Relaxed point defects in Tl5GaS4 (Pmmn)

Each is one defect in a periodic cell, named by the atoms that it adds and removes. Nearby atoms may have rearranged, and its site needn't be the most stable one. Unless it was free, the lattice is the bulk crystal's, which may come from another functional.

One Ga vacancy (Ga5S24Tl30), relaxed in r2SCAN+rVV10:
59
Lattice="-7.8237 0 7.4022 -15.6473 -9.9961 22.2065 15.6473 9.9961 0" pbc="T T T"
Tl 7.893 5.395 1.969
S 4.379 2.88 2.209
Tl 10.493 8.31 2.503
S 8.151 8.16 4.482
S 11.691 7.553 5
Tl 7.499 5.431 5.172
Tl 4.462 3.51 5.316
Tl 0.259 2.343 5.365
Ga 9.732 8.001 6.114
S -1.996 0.964 6.718
S -5.994 -0.006 7.229
S 9.283 6.239 7.478
Tl 5.268 6.977 7.621
S 6.238 3.992 7.69
Tl 2.514 2.798 7.897
Ga -1.716 2.735 8.126
S 2.762 5.598 8.605
Tl -3.683 -0.151 8.887
Tl -8.209 -0.388 9.427
S 0.175 2.398 9.42
Tl 4.941 4.681 10.334
S -7.822 -2.962 12.117
Tl -4.368 0.186 12.222
Tl -0.068 1.915 12.431
Tl 3.16 4.642 13.108
Ga -6.117 -2.559 13.559
Tl -9.59 -2.306 14.154
S -2.128 0.361 14.173
S -6.202 -0.391 14.339
S -10.054 -5.473 14.718
Tl 2.334 1.7 14.985
Ga -1.797 1.883 15.9
Tl -4.11 -0.907 16.165
Tl -8.03 -0.521 16.529
Tl -11.817 -3.69 16.731
S 0.102 1.303 17.024
Tl -8.436 -4.325 17.109
Tl 0.683 4.401 17.137
S -3.625 1.803 17.286
S -11.972 -6.515 17.511
S -6.427 -0.574 19.437
Tl -3.465 -0.626 19.693
S -11.939 -2.781 19.871
Tl -0.461 0.855 20.103
Tl -9.053 -2.375 20.308
Tl -11.808 -5.617 20.411
Tl -15.57 -5.64 20.507
S -6.052 -1.176 21.408
S -9.12 -5.429 21.622
Tl -13.728 -7.069 22.845
S -14.013 -3.995 22.76
S -2.834 0.676 22.858
Ga -18.038 -7.238 23.632
Tl -8.345 -1.285 23.563
Tl -11.182 -4.147 24.038
S -16.007 -7.281 24.725
Tl -19.838 -9.124 26.953
S -11.012 -3.662 27.122
Tl -13.779 -3.977 27.967
